Relaxed point defects in NaSn2K3O6 (C2/m)

Each is one defect in a periodic cell, named by the atoms that it adds and removes. Nearby atoms may have rearranged, and its site needn't be the most stable one. Unless it was free, the lattice is the bulk crystal's, which may come from another functional.

One O vacancy (K15Na5O29Sn10, charge +2), loosely relaxed in r2SCAN:
59
Lattice="-7.5433 0 6.124 0 9.7988 0 -6.5961 4.8994 -6.1212" pbc="T T T"
Na -6.578 4.9 -6.079
O -5.498 6.753 -5.007
O -5.864 9.798 -5.035
O -5.497 12.843 -5.011
K -4.641 4.9 -3.088
K -7.53 6.431 -3.076
K -7.529 13.166 -3.079
K -4.753 8.3 -3.024
K -7.549 9.798 -3.041
K -4.752 11.298 -3.024
O -3.864 3.077 -1.152
O -6.363 4.898 -1.174
O -3.864 6.725 -1.152
O -12.421 8.066 -1.215
O -12.419 11.535 -1.213
O -9.564 6.728 -1.107
O -6.711 7.984 -1.132
O -9.259 9.799 -1.061
O -3.579 9.798 -1.098
O -6.712 11.614 -1.132
O -9.563 12.872 -1.109
O -11.811 4.898 -0.737
Na -8.398 4.898 -0.143
Sn -11.363 6.784 -0.089
Sn -11.357 12.813 -0.086
Sn -2.841 1.625 0.012
Sn -5.642 3.267 -0.017
Sn -0.066 3.289 -0.003
Na -2.861 4.899 -0.001
Sn -5.643 6.531 -0.017
Sn -0.068 6.509 -0.002
Sn -8.451 8.173 0.014
Sn -2.839 8.174 0.013
Na -11.331 9.798 0.015
Na -5.646 9.798 0.004
Sn -8.452 11.424 0.015
O -4.624 1.82 1.141
O -7.467 3.109 1.119
O -1.794 3.085 1.141
O -4.918 4.899 1.093
O -7.47 6.685 1.117
O -1.796 6.711 1.142
O -4.623 7.975 1.141
O -7.734 9.798 1.144
O -2.086 9.799 1.137
O -10.265 7.95 1.18
O -10.265 11.642 1.182
K -6.591 1.529 3.018
K -3.742 3.401 3.013
K -6.629 4.899 3.01
K -3.74 6.397 3.014
K -6.592 8.268 3.016
K -9.41 3.333 3.14
K -9.407 6.469 3.141
K -9.433 9.799 3.098
K -3.809 9.799 3.072
O -8.57 1.797 5.006
O -8.344 4.9 4.993
O -8.567 8.005 5.008

One O vacancy (K15Na5O29Sn10, charge +1, atomic moments summing to 0.6 μB), loosely relaxed in r2SCAN:
59
Lattice="-7.5433 0 6.124 0 9.7988 0 -6.5961 4.8994 -6.1212" pbc="T T T"
Na -6.599 4.898 -6.104
O -5.543 6.727 -4.982
O -5.858 9.798 -5.023
O -5.542 12.868 -4.984
K -4.668 4.9 -3.088
K -7.537 6.426 -3.069
K -7.542 9.798 -3.05
K -7.537 13.171 -3.071
K -4.733 8.292 -3.044
K -4.732 11.306 -3.043
O -12.377 11.589 -1.15
O -3.869 3.082 -1.15
O -6.378 4.899 -1.149
O -9.541 6.717 -1.12
O -3.871 6.719 -1.15
O -12.378 8.007 -1.148
O -6.709 7.984 -1.131
O -9.24 9.799 -1.088
O -3.582 9.798 -1.108
O -6.709 11.616 -1.132
O -9.54 12.884 -1.12
O -11.999 4.898 -1.007
Na -8.427 4.899 -0.089
Sn -2.838 1.629 0.004
Sn -5.647 3.265 -0.009
Sn -0.036 3.275 0.004
Na -2.849 4.899 -0.002
Sn -5.648 6.534 -0.009
Sn -0.036 6.522 0.003
Sn -11.338 6.636 -0.027
Sn -8.467 8.168 0.013
Sn -2.837 8.168 0.004
Na -11.317 9.797 0.007
Na -5.651 9.799 0.004
Sn -8.467 11.43 0.013
Sn -11.338 12.959 -0.029
O -4.616 1.819 1.14
O -7.452 3.105 1.13
O -1.793 3.085 1.138
O -4.913 4.899 1.103
O -7.454 6.691 1.13
O -1.793 6.71 1.138
O -4.615 7.977 1.14
O -7.728 9.799 1.131
O -2.082 9.798 1.12
O -10.26 7.98 1.163
O -10.261 11.616 1.163
K -6.589 1.526 3.043
K -3.755 3.386 3.041
K -3.754 6.412 3.041
K -6.591 8.272 3.043
K -9.415 3.35 3.106
K -6.597 4.899 3.053
K -9.413 6.452 3.104
K -9.423 9.8 3.086
K -3.784 9.799 3.057
O -8.585 1.81 4.996
O -8.316 4.899 5.001
O -8.583 7.989 4.995

One Sn vacancy (K15Na5O30Sn9, charge -4), loosely relaxed in r2SCAN:
59
Lattice="-7.5433 0 6.124 0 9.7988 0 -6.5961 4.8994 -6.1212" pbc="T T T"
O -5.531 12.996 -5.018
O -5.262 6.448 -4.77
O -5.743 10.161 -4.837
K -7.612 9.661 -3.282
K -7.361 6.422 -3.237
K -4.811 8.344 -3.211
K -10.364 8.251 -3.06
K -10.364 11.32 -3.06
K -7.479 13.161 -3.098
K -4.573 4.814 -3.007
K -4.614 11.427 -3.011
O -12.06 7.872 -1.293
O -12.034 4.852 -1.151
O -6.693 7.977 -1.155
O -12.288 11.642 -1.16
O -9.492 12.877 -1.165
O -3.912 3.134 -1.081
O -6.393 4.888 -1.106
O -9.411 6.656 -1.131
O -3.91 6.725 -1.143
O -3.702 9.743 -1.074
O -9.195 9.813 -1.15
O -6.716 11.625 -1.139
Sn -2.799 1.636 0.001
Sn -5.652 3.25 0.047
Na -2.677 4.818 0.016
Na -8.446 4.89 0.002
Sn -11.337 6.536 0.001
Sn -5.654 6.531 0.008
Sn -8.48 8.149 -0.046
Sn -2.838 8.175 -0.004
Na -11.46 9.716 -0.016
Na -5.69 9.791 0.001
Sn -8.483 11.431 -0.006
Sn -11.296 13.077 0.004
O -4.725 1.754 1.134
O -10.433 4.843 1.077
O -7.419 6.722 1.142
O -10.222 8.032 1.082
O -7.743 9.787 1.108
O -10.226 11.624 1.143
O -7.44 3.075 1.156
O -4.937 4.913 1.15
O -1.848 6.739 1.161
O -4.642 7.975 1.165
O -2.103 9.749 1.153
O -2.074 2.97 1.294
K -9.523 6.525 3.014
K -9.564 9.715 3.007
K -3.771 0.122 3.061
K -6.659 8.263 3.099
K -6.775 1.523 3.241
K -9.321 3.443 3.212
K -6.522 4.765 3.28
O -8.874 1.547 4.771
O -8.391 5.261 4.837
O -8.605 8.099 5.017
Na -7.542 0.174 6.124
Sn -7.542 6.539 6.123

One Sn vacancy (K15Na5O30Sn9, charge -3, atomic moments summing to 0.8 μB), loosely relaxed in r2SCAN:
59
Lattice="-7.5433 0 6.124 0 9.7988 0 -6.5961 4.8994 -6.1212" pbc="T T T"
Sn -6.59 11.483 -6.113
O -5.533 12.993 -5.001
O -5.754 10.137 -4.868
O -5.271 6.473 -4.81
K -7.61 9.675 -3.255
K -7.376 6.425 -3.227
K -4.797 8.337 -3.188
K -10.364 11.316 -3.06
K -7.502 13.169 -3.082
K -4.587 4.829 -3.003
K -4.641 11.415 -3.011
O -12.064 7.882 -1.281
O -6.692 7.975 -1.158
O -12.303 11.647 -1.151
O -9.5 12.874 -1.153
O -3.914 3.123 -1.087
O -12.026 4.86 -1.134
O -6.398 4.888 -1.115
O -9.421 6.662 -1.133
O -3.903 6.722 -1.149
O -3.69 9.75 -1.082
O -9.201 9.81 -1.149
O -6.717 11.625 -1.137
Sn -2.842 1.624 0.006
Sn -5.663 3.258 0.042
Na -2.702 4.826 0.018
Na -8.445 4.889 0.003
Na -14.137 5.064 0.003
Sn -11.296 6.527 -0.005
Sn -5.653 6.523 -0.001
Sn -8.471 8.158 -0.041
Sn -2.842 8.165 -0.011
Na -11.435 9.726 -0.015
Na -5.692 9.79 -0.002
Sn -8.482 11.425 0.001
Sn -11.292 13.068 0.013
O -4.717 1.758 1.136
O -10.446 4.851 1.086
O -4.931 4.908 1.149
O -7.418 6.722 1.138
O -10.218 8.022 1.086
O -7.737 9.788 1.115
O -2.111 9.756 1.136
O -7.441 3.074 1.161
O -1.832 6.743 1.154
O -4.635 7.971 1.153
O -10.231 11.621 1.151
O -2.076 2.979 1.275
K -9.498 6.511 3.01
K -9.553 9.728 2.999
K -3.77 0.088 3.061
K -3.768 3.333 3.06
K -6.637 8.27 3.083
K -6.761 1.522 3.226
K -9.335 3.428 3.194
K -6.523 4.785 3.25
O -8.864 1.558 4.813
O -8.378 5.244 4.876
O -8.601 8.087 4.999

One interstitial O atom (K15Na5O31Sn10, charge -2), loosely relaxed in r2SCAN:
61
Lattice="-7.5433 0 6.124 0 9.7988 0 -6.5961 4.8994 -6.1212" pbc="T T T"
Sn -6.611 8.148 -6.098
Sn -6.612 11.416 -6.07
O -5.637 6.662 -4.992
O -5.866 9.782 -4.964
O -5.545 12.879 -4.956
K -4.704 4.892 -3.126
K -4.646 8.258 -3.073
K -4.718 11.31 -3.061
K -7.543 13.219 -3.101
K -10.364 4.944 -3.049
K -7.561 6.476 -2.965
K -10.391 8.254 -2.981
K -7.527 9.731 -2.953
O -3.837 3.069 -1.161
O -6.331 4.864 -1.209
O -12.471 7.954 -1.216
O -6.669 11.68 -1.244
O -9.557 12.904 -1.216
O -12.098 4.888 -1.13
O -9.52 6.714 -1.071
O -3.856 6.697 -1.123
O -6.693 8.011 -1.061
O -9.271 9.786 -1.059
O -3.57 9.791 -1.077
O -12.371 11.577 -1.087
Na -8.484 4.897 -0.05
Sn -11.362 6.524 -0.05
Sn -8.474 11.471 -0.083
Sn -2.829 1.639 0.025
Sn -5.641 3.271 -0.033
Na -2.815 4.878 0.023
Sn -5.623 6.51 -0.047
Sn -2.807 8.154 0.034
Na -11.342 9.804 -0.031
Na -5.631 9.798 -0.04
Sn -11.328 13.06 -0.014
Sn -8.495 8.163 0.356
O -7.286 6.424 1.026
O -10.625 8.011 1.021
O -7.566 10.056 0.976
O -4.607 1.819 1.136
O -7.428 3.144 1.072
O -4.839 4.845 1.091
O -10.578 4.872 1.073
O -4.536 7.969 1.142
O -10.265 11.676 1.095
O -1.799 3.086 1.178
O -1.791 6.657 1.222
O -2.075 9.822 1.151
O -8.516 8.168 2.334
K -6.644 1.469 3.008
K -9.37 3.395 3.026
K -6.633 4.942 3.03
K -3.759 6.361 3.046
K -6.322 8.202 3.032
K -9.499 10.113 3.056
K -9.575 6.315 3.164
O -8.618 1.839 5.015
O -8.299 4.885 5.053
O -8.589 7.964 5.135
Na -7.569 9.789 6.098

One interstitial K atom (K16Na5O30Sn10, charge +1), loosely relaxed in r2SCAN:
61
Lattice="-7.5433 0 6.124 0 9.7988 0 -6.5961 4.8994 -6.1212" pbc="T T T"
Na -6.595 4.924 -6.091
O -5.586 6.772 -4.969
O -5.869 9.823 -4.997
O -5.582 12.874 -4.97
K -7.424 6.569 -3.205
K -7.427 13.075 -3.202
K -10.368 8.286 -3.043
K -4.703 8.323 -3.045
K -7.562 9.822 -3.039
K -4.703 11.324 -3.043
K -10.367 11.361 -3.043
K -4.796 4.923 -2.949
Na -8.599 4.93 -1.556
O -6.729 7.991 -1.15
O -6.725 11.654 -1.152
O -3.894 3.108 -1.126
O -12.034 4.925 -1.09
O -3.897 6.743 -1.126
O -9.558 6.756 -1.083
O -12.366 8.022 -1.104
O -9.256 9.824 -1.09
O -3.557 9.825 -1.077
O -12.368 11.629 -1.103
O -9.553 12.895 -1.085
O -6.49 4.922 -1.046
Sn -2.827 1.661 0.026
Sn -5.645 3.254 0.024
Sn -0.02 3.306 0.007
Na -2.862 4.925 0.029
Sn -0.022 6.543 0.008
Sn -11.362 6.575 0.046
Sn -5.648 6.589 0.024
Sn -8.481 8.22 0.031
Sn -2.827 8.188 0.025
Na -11.309 9.824 0.045
Na -5.679 9.823 -0.01
Sn -8.478 11.425 0.029
Sn -11.358 13.075 0.044
K -8.466 4.919 0.847
O -4.589 1.828 1.14
O -1.809 3.148 1.127
O -4.949 4.923 1.122
O -1.811 6.7 1.126
O -4.591 8.015 1.138
O -7.735 9.821 1.131
O -7.31 2.889 1.238
O -10.819 4.927 1.235
O -7.315 6.952 1.239
O -10.256 7.982 1.176
O -2.079 9.823 1.198
O -10.253 11.669 1.175
K -4.042 9.819 2.859
K -9.434 9.825 3.068
K -6.651 1.51 3.183
K -9.524 3.36 3.194
K -6.478 4.925 3.199
K -9.521 6.49 3.192
K -6.654 8.337 3.181
O -8.598 1.822 5.026
O -8.31 4.925 4.994
O -8.597 8.031 5.026

One interstitial Sn atom (K15Na5O30Sn11, charge +4), relaxed in r2SCAN:
61
Lattice="-7.5433 0 6.124 0 9.7988 0 -6.5961 4.8994 -6.1212" pbc="T T T"
Sn -6.595 8.2 -6.073
Sn -6.595 11.435 -6.07
Na -6.608 4.917 -6.033
O -5.833 9.816 -4.958
O -5.484 6.736 -4.931
O -5.485 12.896 -4.93
K -7.234 6.678 -3.135
K -7.253 12.964 -3.14
K -4.683 4.916 -3.011
K -10.312 8.254 -2.991
K -4.607 8.342 -3.034
K -7.534 9.818 -3.022
K -4.621 11.295 -3.025
K -10.308 11.386 -2.989
Na -8.907 4.934 -2.497
O -3.914 3.111 -1.111
O -3.915 6.727 -1.112
O -12.315 7.997 -1.095
O -9.228 9.821 -1.052
O -12.319 11.644 -1.098
O -12.017 4.922 -0.999
O -6.743 4.92 -1.043
O -9.388 6.491 -1
O -6.738 7.998 -0.989
O -3.55 9.817 -0.962
O -6.739 11.643 -0.995
O -9.386 13.154 -1.003
Sn -5.623 3.269 0.024
Sn -11.343 6.582 0.04
Sn -5.624 6.565 0.023
Na -5.661 9.819 -0.028
Sn -11.344 13.057 0.036
Sn -2.828 1.665 0.112
Na -2.821 4.915 0.064
Sn -8.48 8.23 0.073
Sn -2.828 8.17 0.112
Na -11.321 9.818 0.05
Sn -8.478 11.407 0.076
Sn -8.48 4.918 0.197
O -10.331 4.918 1.142
O -4.971 4.916 1.063
O -10.217 7.969 1.134
O -10.221 11.667 1.127
O -4.667 1.907 1.187
O -1.791 3.13 1.193
O -7.564 3.324 1.157
O -7.562 6.511 1.158
O -1.793 6.699 1.188
O -4.666 7.922 1.186
O -7.708 9.818 1.216
O -2.192 9.817 1.381
K -4.55 9.811 2.715
K -6.818 1.699 3.161
K -9.502 3.375 3.244
K -6.455 4.92 3.207
K -9.502 6.457 3.247
K -6.822 8.14 3.16
K -9.43 9.822 3.187
O -8.262 4.919 5.043
O -8.597 1.809 5.111
O -8.597 8.028 5.111

One interstitial Sn atom (K15Na5O30Sn11, charge +2), loosely relaxed in r2SCAN:
61
Lattice="-7.5433 0 6.124 0 9.7988 0 -6.5961 4.8994 -6.1212" pbc="T T T"
Sn -6.6 8.202 -6.092
Sn -6.602 11.434 -6.089
Na -6.598 4.916 -6.037
O -5.548 6.766 -4.95
O -5.848 9.817 -4.97
O -5.549 12.867 -4.949
K -7.322 6.658 -3.17
K -7.328 12.981 -3.167
K -4.787 4.919 -2.95
K -10.357 8.275 -3.02
K -4.644 8.331 -3.038
K -7.551 9.817 -3.029
K -4.648 11.305 -3.036
K -10.352 11.365 -3.017
Na -8.775 4.927 -2.114
O -3.892 3.104 -1.12
O -12.046 4.918 -1.066
O -9.492 6.676 -1.052
O -3.893 6.735 -1.118
O -12.347 8.01 -1.098
O -6.709 8.017 -1.092
O -9.247 9.819 -1.078
O -12.346 11.631 -1.096
O -6.709 11.619 -1.094
O -6.651 4.919 -1.026
O -3.528 9.818 -1
O -9.485 12.971 -1.046
Sn -5.622 3.242 0.014
Na -2.84 4.921 0.035
Sn -11.354 6.57 0.045
Sn -5.624 6.595 0.018
Sn -8.477 8.225 0.043
Na -11.315 9.818 0.046
Na -5.664 9.819 -0.019
Sn -8.476 11.407 0.044
Sn -11.353 13.068 0.048
Sn -2.81 1.66 0.085
Sn -2.81 8.177 0.085
Sn -8.415 4.911 0.577
O -4.958 4.917 1.072
O -4.608 1.861 1.154
O -7.364 3.012 1.208
O -1.802 3.152 1.158
O -10.731 4.918 1.226
O -1.803 6.684 1.159
O -7.364 6.821 1.212
O -10.236 7.979 1.164
O -4.608 7.974 1.157
O -7.714 9.816 1.165
O -10.237 11.651 1.158
O -2.126 9.818 1.359
K -4.315 9.819 2.768
K -9.438 9.818 3.109
K -6.741 1.571 3.203
K -9.512 3.366 3.21
K -6.464 4.925 3.206
K -9.508 6.468 3.213
K -6.74 8.271 3.201
O -8.284 4.919 5.027
O -8.596 1.806 5.078
O -8.595 8.034 5.08

One interstitial Sn atom (K15Na5O30Sn11, charge +3, atomic moments summing to 0.8 μB), relaxed in r2SCAN:
61
Lattice="-7.5433 0 6.124 0 9.7988 0 -6.5961 4.8994 -6.1212" pbc="T T T"
Sn -6.597 8.202 -6.069
Sn -6.598 11.433 -6.069
Na -6.605 4.917 -6.031
O -5.836 9.817 -4.953
O -5.504 6.74 -4.932
O -5.504 12.893 -4.931
K -7.262 6.667 -3.132
K -7.268 12.97 -3.134
K -4.692 4.919 -3.003
K -10.324 8.259 -2.994
K -4.622 8.338 -3.028
K -7.537 9.817 -3.017
K -4.626 11.299 -3.025
K -10.321 11.377 -2.993
Na -8.927 4.925 -2.455
O -3.892 3.109 -1.114
O -6.695 4.921 -1.055
O -3.894 6.731 -1.113
O -12.331 8.005 -1.093
O -9.234 9.818 -1.057
O -12.332 11.633 -1.094
O -12.034 4.919 -1.015
O -9.408 6.531 -1.011
O -6.72 8.007 -1.018
O -3.543 9.819 -0.969
O -6.719 11.632 -1.02
O -9.407 13.112 -1.013
Sn -5.617 3.271 0.019
Sn -11.346 6.582 0.04
Sn -5.618 6.567 0.019
Na -5.661 9.818 -0.034
Sn -11.346 13.054 0.041
Sn -2.822 1.666 0.108
Na -2.822 4.916 0.057
Sn -8.474 8.231 0.074
Sn -2.822 8.171 0.108
Na -11.318 9.817 0.053
Sn -8.475 11.406 0.072
Sn -8.474 4.919 0.243
O -4.95 4.918 1.072
O -10.23 7.978 1.147
O -10.231 11.655 1.145
O -4.649 1.903 1.177
O -1.791 3.137 1.19
O -7.521 3.264 1.168
O -10.404 4.918 1.158
O -7.521 6.571 1.171
O -1.792 6.696 1.188
O -4.647 7.931 1.179
O -7.694 9.819 1.215
O -2.187 9.818 1.39
K -4.544 9.818 2.706
K -6.811 1.68 3.176
K -9.492 3.374 3.227
K -6.465 4.92 3.195
K -9.492 6.463 3.23
K -6.812 8.161 3.176
K -9.436 9.82 3.163
O -8.27 4.918 5.042
O -8.595 1.807 5.108
O -8.595 8.033 5.108

O in place of one K atom (K14Na5O31Sn10, charge +1), loosely relaxed in r2SCAN:
60
Lattice="-7.5433 0 6.124 0 9.7988 0 -6.5961 4.8994 -6.1212" pbc="T T T"
O -5.884 9.791 -5.01
O -5.551 12.89 -5.013
O -6.105 6.588 -4.853
O -7.223 6.042 -4.013
K -4.865 4.916 -3.076
K -10.179 4.951 -3.067
K -10.222 8.226 -3.082
K -4.895 8.16 -3.075
K -4.765 11.288 -3.052
K -7.555 9.693 -3.016
K -10.332 11.294 -3.042
K -7.527 13.27 -3
O -3.95 3.092 -1.183
O -3.923 6.66 -1.21
O -12.006 4.897 -1.144
O -6.433 4.863 -1.052
O -9.463 6.708 -1.138
O -6.667 8.005 -1.067
O -9.253 9.773 -1.065
O -12.363 11.595 -1.141
O -6.719 11.582 -1.104
O -9.537 12.871 -1.107
O -12.444 7.844 -0.89
O -3.422 9.789 -0.847
Na -2.912 4.934 -0.069
Sn -11.155 6.469 -0.076
Sn -2.872 7.977 -0.083
Sn -2.847 1.805 -0.008
Sn -5.696 3.257 0.025
Sn -0.149 3.358 -0.02
Na -8.462 4.875 -0.021
Sn -5.715 6.489 -0.004
Sn -8.449 8.158 0.012
Na -11.326 9.76 0.038
Sn -8.492 11.413 0.03
Sn -14.125 11.454 0.002
Sn -11.308 13.023 -0.001
Na -5.636 9.796 0.065
O -1.899 3.298 1.046
O -10.617 4.9 1.132
O -4.901 4.895 1.13
O -1.769 6.761 1.149
O -10.318 7.926 1.148
O -4.549 7.942 1.128
O -4.59 1.824 1.154
O -7.455 3.061 1.177
O -7.454 6.692 1.172
O -7.756 9.781 1.167
O -10.291 11.59 1.155
O -1.645 0.459 1.286
K -9.481 3.412 3.025
K -9.405 6.411 3.029
K -6.53 8.269 3.029
K -6.592 1.532 3.085
K -6.558 4.851 3.084
K -9.514 9.785 3.066
O -8.645 1.885 4.952
O -8.309 4.972 4.972
O -8.62 7.987 4.982
Na -7.516 9.764 5.932

O in place of one K atom (K14Na5O31Sn10, charge +3), loosely relaxed in r2SCAN:
60
Lattice="-7.5433 0 6.124 0 9.7988 0 -6.5961 4.8994 -6.1212" pbc="T T T"
Na -6.597 14.684 -6.113
O -5.555 6.725 -5.072
O -5.865 9.781 -5.006
O -5.543 12.892 -4.99
O -8.206 7.793 -4.584
O -7.566 6.876 -3.671
K -4.877 5.004 -3.115
K -4.827 8.24 -3.074
K -7.546 10.048 -3.05
K -4.703 11.368 -3.057
K -10.156 5.021 -2.969
K -10.307 8.238 -2.963
K -10.341 11.364 -3.006
K -7.52 13.379 -3.038
O -7.45 7.389 -2.471
O -3.891 6.681 -1.176
O -12.023 4.891 -1.114
O -12.288 7.98 -1.141
O -3.659 9.72 -1.139
O -9.205 9.809 -1.075
O -12.356 11.594 -1.12
O -6.672 11.596 -1.074
O -9.504 12.905 -1.093
O -1.099 1.903 -0.992
O -3.821 3.058 -1.036
O -6.32 4.843 -0.996
O -9.53 6.758 -0.996
Sn -14.024 8.201 -0.069
Sn -2.904 1.504 -0.041
Na -8.43 4.932 -0.023
Na -2.804 4.891 -0.034
Sn -11.313 6.484 0.026
Sn -2.812 8.111 -0.03
Na -11.32 9.842 0.043
Sn -14.13 11.465 0.008
Sn -8.46 11.488 0.045
Sn -11.3 13.048 0.018
Sn -5.623 3.202 0.079
Sn -5.472 6.337 0.096
Sn -8.684 8.259 0.135
Na -5.635 9.802 0.158
O -7.3 6.92 0.81
O -2.094 9.761 1.028
O -10.565 4.9 1.144
O -1.776 6.71 1.122
O -4.597 7.93 1.088
O -7.732 9.788 1.133
O -10.245 11.604 1.149
O -4.553 1.767 1.2
O -7.402 3.089 1.201
O -4.786 4.805 1.239
O -10.361 7.979 1.247
K -6.537 8.25 3.047
K -6.583 1.491 3.093
K -9.47 3.371 3.088
K -6.602 4.912 3.076
K -9.433 6.385 3.09
K -9.418 9.834 3.115
O -8.59 7.972 4.959
O -8.303 4.875 5.051

O in place of one K atom (K14Na5O31Sn10, charge -3), loosely relaxed in r2SCAN:
60
Lattice="-7.5433 0 6.124 0 9.7988 0 -6.5961 4.8994 -6.1212" pbc="T T T"
O -5.766 9.807 -5.25
O -5.579 6.693 -5.031
O -5.565 12.906 -5.021
K -10.313 4.902 -3.068
K -4.778 4.91 -3.059
K -7.546 6.766 -3.065
K -10.006 8.329 -3.103
O -7.536 9.384 -3.052
K -9.708 11.109 -3.093
K -7.543 13.186 -3.069
K -5.085 8.331 -3.023
K -5.37 11.115 -3.033
O -3.988 3.029 -1.23
O -12.352 7.96 -1.16
O -3.661 9.767 -1.156
O -12.334 11.656 -1.174
O -12.041 4.91 -1.129
O -9.516 6.696 -1.101
O -3.897 6.702 -1.146
O -9.528 12.906 -1.106
O -6.412 4.903 -1.049
O -6.767 11.705 -0.994
O -6.639 7.912 -0.907
O -9.336 9.81 -0.874
Sn -2.867 1.603 -0.125
Sn -2.827 8.165 -0.065
Na -5.721 9.808 -0.055
Sn -0.041 3.275 -0.032
Na -8.483 4.908 0.049
Na -2.78 4.905 0.037
Sn -11.318 6.552 -0.003
Sn -8.462 8.175 0.023
Na -11.323 9.802 -0.004
Sn -11.319 13.067 -0.002
Sn -5.667 3.269 0.06
Sn -5.629 6.5 0.117
Sn -8.504 11.438 0.069
O -1.862 3.013 0.897
O -1.731 6.796 0.99
O -2.084 9.806 1.041
O -4.596 1.803 1.139
O -10.596 4.907 1.123
O -7.465 3.13 1.245
O -4.831 4.867 1.151
O -4.508 7.929 1.221
O -10.288 7.959 1.156
O -7.702 9.806 1.204
O -10.306 11.653 1.17
O -7.467 6.663 1.261
K -6.522 8.283 3.042
K -9.587 9.804 2.979
K -6.555 1.526 3.06
K -9.518 3.383 3.073
K -6.45 4.905 3.137
K -9.479 6.425 3.053
O -8.575 1.761 4.853
O -8.337 4.907 4.91
O -8.573 8.03 4.872
Sn -7.538 6.538 6.05
Na -7.558 9.806 6.066

O in place of one K atom (K14Na5O31Sn10, charge +2, atomic moments summing to 0.9 μB), loosely relaxed in r2SCAN:
60
Lattice="-7.5433 0 6.124 0 9.7988 0 -6.5961 4.8994 -6.1212" pbc="T T T"
O -5.893 9.792 -5.015
O -5.559 12.897 -5.012
O -8.189 5.385 -4.731
O -6.167 6.563 -4.738
O -7.251 6.087 -3.936
K -10.203 4.922 -3.06
K -4.816 4.884 -3.058
K -10.254 8.233 -3.072
K -4.848 8.194 -3.088
K -4.755 11.276 -3.07
K -7.561 9.7 -3.021
K -10.351 11.295 -3.039
K -7.522 13.212 -2.983
O -3.963 3.087 -1.184
O -9.447 6.704 -1.161
O -3.935 6.662 -1.218
O -12.007 4.901 -1.136
O -6.671 8.018 -1.106
O -9.267 9.775 -1.08
O -12.37 11.596 -1.143
O -6.718 11.566 -1.113
O -9.531 12.87 -1.111
O -6.402 4.871 -1.025
O -12.464 7.821 -0.857
O -3.396 9.795 -0.813
Na -2.908 4.936 -0.088
Sn -11.128 6.465 -0.085
Sn -2.867 7.963 -0.092
Sn -2.849 1.815 -0.012
Sn -5.699 3.186 0.017
Sn -0.158 3.379 -0.022
Na -8.461 4.873 -0.009
Sn -5.708 6.564 -0.025
Sn -8.456 8.168 -0.009
Na -11.332 9.761 0.035
Sn -8.51 11.401 0.021
Sn -14.128 11.461 -0.002
Sn -11.309 13.019 -0.004
Na -5.632 9.79 0.059
O -4.941 4.892 1.049
O -1.906 3.288 1.055
O -10.61 4.898 1.127
O -7.431 6.705 1.14
O -10.305 7.928 1.13
O -4.547 7.941 1.123
O -7.752 9.782 1.148
O -4.582 1.815 1.158
O -7.44 3.056 1.154
O -1.782 6.754 1.152
O -10.292 11.589 1.152
K -9.466 3.406 3.011
K -9.392 6.423 3.014
K -6.543 8.277 3.031
K -6.601 1.53 3.089
K -6.559 4.863 3.066
K -9.506 9.784 3.06
O -8.644 1.886 4.975
O -8.317 4.977 4.962
O -8.623 7.995 4.986
Na -7.512 9.775 5.928

O in place of one Na atom (K15Na4O31Sn10, charge +1), loosely relaxed in r2SCAN:
60
Lattice="-7.5433 0 6.124 0 9.7988 0 -6.5961 4.8994 -6.1212" pbc="T T T"
O -5.829 9.736 -4.982
O -5.524 6.772 -4.938
O -5.444 12.72 -4.884
K -4.749 4.89 -3.128
K -7.531 6.403 -3.111
K -7.54 9.801 -3.057
K -10.334 11.296 -3.06
K -7.502 13.193 -3.125
K -10.487 4.936 -2.953
K -4.716 8.294 -3.015
K -4.672 11.255 -2.966
O -6.707 7.973 -1.154
O -6.722 11.618 -1.162
O -12.493 14.388 -1.15
O -3.896 3.1 -1.128
O -6.403 4.897 -1.146
O -9.628 6.717 -1.113
O -3.813 6.776 -1.121
O -12.378 7.94 -1.137
O -9.235 9.785 -1.112
O -3.525 9.785 -1.102
O -12.296 11.518 -1.125
O -9.589 12.881 -1.132
Sn -2.832 1.669 0.032
Sn -0.033 3.24 0.014
Sn -5.664 3.266 -0.011
Na -8.513 4.887 -0.045
Na -2.825 4.92 -0.023
Sn -5.673 6.509 -0.035
Sn -8.477 8.159 -0.011
Na -11.276 9.767 0.03
Na -5.667 9.82 -0.007
Sn -8.462 11.421 -0.006
Sn -11.328 6.667 0.111
Sn -2.929 8.239 0.114
Sn -14.017 11.372 0.063
Sn -11.308 12.923 0.06
O -10.667 4.907 0.957
O -1.728 6.81 0.99
O -4.639 1.817 1.136
O -7.448 3.091 1.119
O -4.909 4.918 1.094
O -7.482 6.653 1.076
O -7.71 9.776 1.096
O -1.795 3.117 1.173
O -10.227 8.023 1.204
O -4.663 7.964 1.159
O -2.216 9.821 1.212
O -10.2 11.576 1.183
K -6.529 8.149 2.872
K -3.784 3.371 3.047
K -9.472 3.482 3.037
K -6.682 1.512 3.075
K -6.592 4.845 3.056
K -9.383 6.517 3.13
K -9.35 9.867 3.109
O -8.112 8.189 4.934
O -8.695 1.977 4.953
O -8.269 4.973 5.023
O -7.377 9.48 5.238
